Relaxed crystal structures

ZrCoNi2P (I4/mmm), relaxed in r2SCAN+rVV10:
{"group": "I4/mmm", "cell": {"a": 3.62, "c": 19.862}, "sites": [["Zr", "4e", 0, 0, 0.1226], ["Co", "4d", 0, 0.5, 0.25], ["Ni", "4c", 0, 0.5, 0], ["Ni", "4e", 0, 0, 0.3257], ["P", "4e", 0, 0, 0.4318]]}

ZrCoNi2P (Pmmn), relaxed in r2SCAN+rVV10:
{"group": "Pmmn", "origin": 2, "cell": {"a": 3.67, "b": 7.354, "c": 9.612}, "sites": [["Zr", "4e", 0.25, -0.0042, 0.1754], ["Ni", "2b", 0.75, 0.25, 0.0625], ["P", "2a", 0.75, 0.75, 0.0483], ["P", "2b", 0.75, 0.25, 0.2843], ["Ni", "2a", 0.75, 0.75, 0.2672], ["Co", "4e", 0.75, -0.0005, 0.4181], ["Ni", "2a", 0.25, 0.25, 0.4129], ["Ni", "2b", 0.25, 0.75, 0.4176]]}

ZrCoNi2P (Pmmn), relaxed in r2SCAN+rVV10:
{"group": "Pmmn", "origin": 2, "cell": {"a": 3.657, "b": 7.176, "c": 39.503}, "sites": [["Zr", "4e", 0.25, 0, 0.0413], ["Zr", "4e", 0.75, 0.0001, 0.1241], ["Zr", "4e", 0.25, 0.0008, 0.2067], ["Zr", "4e", 0.75, -0.0045, 0.2911], ["Ni", "2b", 0.75, 0.25, 0.0143], ["P", "2a", 0.75, 0.75, 0.0139], ["P", "2b", 0.75, 0.25, 0.0688], ["Ni", "2a", 0.75, 0.75, 0.0684], ["Ni", "2a", 0.25, 0.25, 0.097], ["P", "2b", 0.25, 0.75, 0.0965], ["P", "2a", 0.25, 0.25, 0.1516], ["Ni", "2b", 0.25, 0.75, 0.1511], ["Ni", "2b", 0.75, 0.25, 0.1799], ["P", "2a", 0.75, 0.75, 0.179], ["P", "2b", 0.75, 0.25, 0.2347], ["Ni", "2a", 0.75, 0.75, 0.2335], ["Ni", "2a", 0.25, 0.25, 0.2633], ["P", "2b", 0.25, 0.75, 0.2605], ["P", "2a", 0.25, 0.25, 0.3175], ["Ni", "2b", 0.25, 0.75, 0.3138], ["Ni", "4e", 0.25, 0.0022, 0.3519], ["Ni", "2b", 0.75, 0.25, 0.35], ["Ni", "2a", 0.75, 0.75, 0.3526], ["Co", "4e", 0.75, 0.0018, 0.3942], ["Co", "2a", 0.25, 0.25, 0.3947], ["Co", "2b", 0.25, 0.75, 0.3936], ["Ni", "4e", 0.25, -0.0007, 0.4367], ["Ni", "2b", 0.75, 0.25, 0.437], ["Ni", "2a", 0.75, 0.75, 0.4365], ["Co", "4e", 0.75, -0.0002, 0.4795], ["Co", "2a", 0.25, 0.25, 0.4794], ["Co", "2b", 0.25, 0.75, 0.4793]]}

ZrCoNi2P (F-43m), relaxed in r2SCAN+rVV10:
{"group": "F-43m", "cell": {"a": 11.379}, "sites": [["Zr", "24f", 0.2175, 0, 0], ["P", "24g", 0.0003, 0.25, 0.25], ["Co", "4a", 0, 0, 0], ["Co", "4b", 0.5, 0.5, 0.5], ["Co", "16e", 0.3796, 0.3796, 0.3796], ["Ni", "16e", 0.621, 0.621, 0.621], ["Ni", "16e", 0.1688, 0.1688, 0.1688], ["Ni", "16e", 0.8303, 0.8303, 0.8303]]}

ZrCoNi2P (I-4m2), relaxed in r2SCAN+rVV10:
{"group": "I-4m2", "cell": {"a": 8.028, "c": 11.568}, "sites": [["Zr", "4e", 0, 0, 0.2135], ["Zr", "8g", 0.219, 0.219, 0], ["P", "2a", 0, 0, 0], ["P", "2b", 0, 0, 0.5], ["P", "8h", 0.2478, 0.7478, 0.25], ["Co", "4f", 0, 0.5, -0.0003], ["Co", "8i", 0.3488, 0, 0.1759], ["Ni", "8i", 0.3405, 0, 0.825], ["Ni", "8i", 0.2341, 0, 0.3808], ["Ni", "8i", 0.2311, 0, 0.6168]]}

ZrNiP (P-6m2), relaxed in r2SCAN+rVV10:
{"group": "P-6m2", "cell": {"a": 3.734, "c": 3.631}, "sites": [["Zr", "1a", 0, 0, 0], ["Ni", "1d", "1/3", "2/3", 0.5], ["P", "1f", "2/3", "1/3", 0.5]]}

ZrNiP (I41md), relaxed in r2SCAN+rVV10:
{"group": "I4_1md", "cell": {"a": 3.682, "c": 12.984}, "sites": [["Zr", "4a", 0, 0, 0], ["Ni", "4a", 0, 0, 0.5822], ["P", "4a", 0, 0, 0.417]]}

ZrCoNi2P (Pmma), relaxed in r2SCAN+rVV10:
{"group": "Pmma", "cell": {"a": 3.671, "b": 3.579, "c": 19.771}, "sites": [["Zr", "2e", 0.25, 0, 0.0853], ["Zr", "2e", 0.75, 0, 0.2538], ["Ni", "2f", 0.75, 0.5, 0.0329], ["P", "2f", 0.75, 0.5, 0.1424], ["Ni", "2f", 0.25, 0.5, 0.1981], ["P", "2f", 0.25, 0.5, 0.3064], ["Ni", "2e", 0.25, 0, 0.3717], ["Ni", "2f", 0.75, 0.5, 0.3708], ["Co", "2e", 0.75, 0, 0.4589], ["Co", "2f", 0.25, 0.5, 0.4593]]}

ZrCoNi2P (Pmm2), relaxed in r2SCAN+rVV10:
{"group": "Pmm2", "cell": {"a": 3.673, "b": 3.567, "c": 59.402}, "sites": [["Zr", "1a", 0, 0, 0.03], ["Zr", "1c", 0.5, 0, 0.0872], ["Zr", "1a", 0, 0, 0.1423], ["Zr", "1c", 0.5, 0, 0.1975], ["Zr", "1a", 0, 0, 0.2526], ["Zr", "1c", 0.5, 0, 0.3078], ["Zr", "1a", 0, 0, 0.3629], ["Zr", "1c", 0.5, 0, 0.418], ["Zr", "1a", 0, 0, 0.4731], ["Zr", "1c", 0.5, 0, 0.5282], ["Zr", "1a", 0, 0, 0.5837], ["Zr", "1c", 0.5, 0, 0.639], ["Ni", "1d", 0.5, 0.5, 0.0151], ["Ni", "1b", 0, 0.5, 0.0688], ["Ni", "1d", 0.5, 0.5, 0.1241], ["Ni", "1b", 0, 0.5, 0.1792], ["Ni", "1d", 0.5, 0.5, 0.2344], ["Ni", "1b", 0, 0.5, 0.2895], ["Ni", "1d", 0.5, 0.5, 0.3447], ["Ni", "1b", 0, 0.5, 0.3998], ["Ni", "1d", 0.5, 0.5, 0.455], ["Ni", "1b", 0, 0.5, 0.5101], ["Ni", "1d", 0.5, 0.5, 0.5651], ["Ni", "1b", 0, 0.5, 0.6204], ["P", "1d", 0.5, 0.5, 0.0509], ["P", "1b", 0, 0.5, 0.1054], ["P", "1d", 0.5, 0.5, 0.1606], ["P", "1b", 0, 0.5, 0.2157], ["P", "1d", 0.5, 0.5, 0.2708], ["P", "1b", 0, 0.5, 0.326], ["P", "1d", 0.5, 0.5, 0.3811], ["P", "1b", 0, 0.5, 0.4362], ["P", "1d", 0.5, 0.5, 0.4914], ["P", "1b", 0, 0.5, 0.5465], ["P", "1d", 0.5, 0.5, 0.6015], ["P", "1b", 0, 0.5, 0.6563], ["Ni", "1a", 0, 0, 0.6785], ["Ni", "1d", 0.5, 0.5, 0.678], ["Co", "1c", 0.5, 0, 0.7075], ["Co", "1b", 0, 0.5, 0.7075], ["Ni", "1a", 0, 0, 0.7358], ["Ni", "1d", 0.5, 0.5, 0.7358], ["Co", "1c", 0.5, 0, 0.7642], ["Co", "1b", 0, 0.5, 0.7643], ["Ni", "1a", 0, 0, 0.7926], ["Ni", "1d", 0.5, 0.5, 0.7926], ["Co", "1c", 0.5, 0, 0.821], ["Co", "1b", 0, 0.5, 0.821], ["Co", "1a", 0, 0, 0.8485], ["Co", "1d", 0.5, 0.5, 0.8484], ["Ni", "1c", 0.5, 0, 0.8769], ["Ni", "1b", 0, 0.5, 0.8769], ["Co", "1a", 0, 0, 0.9051], ["Co", "1d", 0.5, 0.5, 0.9052], ["Ni", "1c", 0.5, 0, 0.9336], ["Ni", "1b", 0, 0.5, 0.9337], ["Co", "1a", 0, 0, 0.962], ["Co", "1d", 0.5, 0.5, 0.962], ["Ni", "1c", 0.5, 0, 0.9893], ["Ni", "1b", 0, 0.5, 0.9897]]}

ZrCoNi2P (Pmm2), relaxed in r2SCAN+rVV10:
{"group": "Pmm2", "cell": {"a": 3.678, "b": 3.6, "c": 58.783}, "sites": [["Zr", "1a", 0, 0, 0.03], ["Zr", "1c", 0.5, 0, 0.0878], ["Zr", "1a", 0, 0, 0.1432], ["Zr", "1c", 0.5, 0, 0.1988], ["Zr", "1a", 0, 0, 0.2542], ["Zr", "1c", 0.5, 0, 0.3098], ["Zr", "1a", 0, 0, 0.3653], ["Zr", "1c", 0.5, 0, 0.4208], ["Zr", "1a", 0, 0, 0.4763], ["Zr", "1c", 0.5, 0, 0.5318], ["Zr", "1a", 0, 0, 0.5877], ["Zr", "1c", 0.5, 0, 0.643], ["Ni", "1d", 0.5, 0.5, 0.0152], ["Ni", "1b", 0, 0.5, 0.0692], ["Ni", "1d", 0.5, 0.5, 0.1248], ["Ni", "1b", 0, 0.5, 0.1803], ["Ni", "1d", 0.5, 0.5, 0.2359], ["Ni", "1b", 0, 0.5, 0.2914], ["Ni", "1d", 0.5, 0.5, 0.3469], ["Ni", "1b", 0, 0.5, 0.4025], ["Ni", "1d", 0.5, 0.5, 0.458], ["Ni", "1b", 0, 0.5, 0.5135], ["Ni", "1d", 0.5, 0.5, 0.569], ["Ni", "1b", 0, 0.5, 0.6247], ["P", "1d", 0.5, 0.5, 0.0513], ["P", "1b", 0, 0.5, 0.1061], ["P", "1d", 0.5, 0.5, 0.1616], ["P", "1b", 0, 0.5, 0.2171], ["P", "1d", 0.5, 0.5, 0.2726], ["P", "1b", 0, 0.5, 0.3281], ["P", "1d", 0.5, 0.5, 0.3837], ["P", "1b", 0, 0.5, 0.4392], ["P", "1d", 0.5, 0.5, 0.4947], ["P", "1b", 0, 0.5, 0.5503], ["P", "1d", 0.5, 0.5, 0.6057], ["P", "1b", 0, 0.5, 0.661], ["Ni", "1a", 0, 0, 0.6822], ["Ni", "1d", 0.5, 0.5, 0.682], ["Ni", "1c", 0.5, 0, 0.7108], ["Ni", "1b", 0, 0.5, 0.7108], ["Ni", "1a", 0, 0, 0.7384], ["Ni", "1d", 0.5, 0.5, 0.7384], ["Co", "1c", 0.5, 0, 0.7664], ["Co", "1b", 0, 0.5, 0.7664], ["Co", "1a", 0, 0, 0.7942], ["Co", "1d", 0.5, 0.5, 0.7942], ["Co", "1c", 0.5, 0, 0.8223], ["Co", "1b", 0, 0.5, 0.8223], ["Co", "1a", 0, 0, 0.8505], ["Co", "1d", 0.5, 0.5, 0.8505], ["Co", "1c", 0.5, 0, 0.8786], ["Co", "1b", 0, 0.5, 0.8786], ["Co", "1a", 0, 0, 0.9064], ["Co", "1d", 0.5, 0.5, 0.9065], ["Ni", "1c", 0.5, 0, 0.9344], ["Ni", "1b", 0, 0.5, 0.9344], ["Ni", "1a", 0, 0, 0.9623], ["Ni", "1d", 0.5, 0.5, 0.9625], ["Ni", "1c", 0.5, 0, 0.9897], ["Ni", "1b", 0, 0.5, 0.9901]]}

ZrCoNi2P (Pmm2), no spin, relaxed in r2SCAN+rVV10:
{"group": "Pmm2", "cell": {"a": 3.654, "b": 3.57, "c": 58.655}, "sites": [["Zr", "1a", 0, 0, 0.03], ["Zr", "1c", 0.5, 0, 0.0885], ["Zr", "1a", 0, 0, 0.1444], ["Zr", "1c", 0.5, 0, 0.2004], ["Zr", "1a", 0, 0, 0.2563], ["Zr", "1c", 0.5, 0, 0.3122], ["Zr", "1a", 0, 0, 0.3682], ["Zr", "1c", 0.5, 0, 0.4241], ["Zr", "1a", 0, 0, 0.4801], ["Zr", "1c", 0.5, 0, 0.536], ["Zr", "1a", 0, 0, 0.5923], ["Zr", "1c", 0.5, 0, 0.6481], ["Ni", "1d", 0.5, 0.5, 0.0155], ["Ni", "1b", 0, 0.5, 0.0699], ["Ni", "1d", 0.5, 0.5, 0.1259], ["Ni", "1b", 0, 0.5, 0.1818], ["Ni", "1d", 0.5, 0.5, 0.2378], ["Ni", "1b", 0, 0.5, 0.2938], ["Ni", "1d", 0.5, 0.5, 0.3497], ["Ni", "1b", 0, 0.5, 0.4057], ["Ni", "1d", 0.5, 0.5, 0.4616], ["Ni", "1b", 0, 0.5, 0.5176], ["Ni", "1d", 0.5, 0.5, 0.5734], ["Ni", "1b", 0, 0.5, 0.6296], ["P", "1d", 0.5, 0.5, 0.0517], ["P", "1b", 0, 0.5, 0.1069], ["P", "1d", 0.5, 0.5, 0.1628], ["P", "1b", 0, 0.5, 0.2187], ["P", "1d", 0.5, 0.5, 0.2747], ["P", "1b", 0, 0.5, 0.3307], ["P", "1d", 0.5, 0.5, 0.3866], ["P", "1b", 0, 0.5, 0.4426], ["P", "1d", 0.5, 0.5, 0.4985], ["P", "1b", 0, 0.5, 0.5545], ["P", "1d", 0.5, 0.5, 0.6103], ["P", "1b", 0, 0.5, 0.666], ["Ni", "1a", 0, 0, 0.6875], ["Ni", "1d", 0.5, 0.5, 0.6872], ["Ni", "1c", 0.5, 0, 0.7163], ["Ni", "1b", 0, 0.5, 0.7162], ["Ni", "1a", 0, 0, 0.7439], ["Ni", "1d", 0.5, 0.5, 0.7439], ["Co", "1c", 0.5, 0, 0.7713], ["Co", "1b", 0, 0.5, 0.7713], ["Co", "1a", 0, 0, 0.7981], ["Co", "1d", 0.5, 0.5, 0.7981], ["Co", "1c", 0.5, 0, 0.8257], ["Co", "1b", 0, 0.5, 0.8257], ["Co", "1a", 0, 0, 0.853], ["Co", "1d", 0.5, 0.5, 0.853], ["Co", "1c", 0.5, 0, 0.8805], ["Co", "1b", 0, 0.5, 0.8805], ["Co", "1a", 0, 0, 0.9075], ["Co", "1d", 0.5, 0.5, 0.9075], ["Ni", "1c", 0.5, 0, 0.9348], ["Ni", "1b", 0, 0.5, 0.9347], ["Ni", "1a", 0, 0, 0.9623], ["Ni", "1d", 0.5, 0.5, 0.9626], ["Ni", "1c", 0.5, 0, 0.99], ["Ni", "1b", 0, 0.5, 0.9905]]}

ZrCoNi2P (Cmce), relaxed in r2SCAN+rVV10:
{"group": "Cmce", "cell": {"a": 19.117, "b": 5.129, "c": 5.128}, "sites": [["Zr", "8d", 0.1261, 0, 0], ["Co", "8e", 0.25, 0.25, 0.25], ["Ni", "8d", 0.4266, 0, 0], ["Ni", "8f", 0, 0.1828, 0.1828], ["P", "8d", 0.3152, 0, 0]]}

ZrNi3P (I4/mmm), relaxed in r2SCAN+rVV10:
{"group": "I4/mmm", "cell": {"a": 3.612, "c": 19.693}, "sites": [["Zr", "4e", 0, 0, 0.1248], ["Ni", "4d", 0, 0.5, 0.25], ["Ni", "4c", 0, 0.5, 0], ["Ni", "4e", 0, 0, 0.3251], ["P", "4e", 0, 0, 0.4315]]}
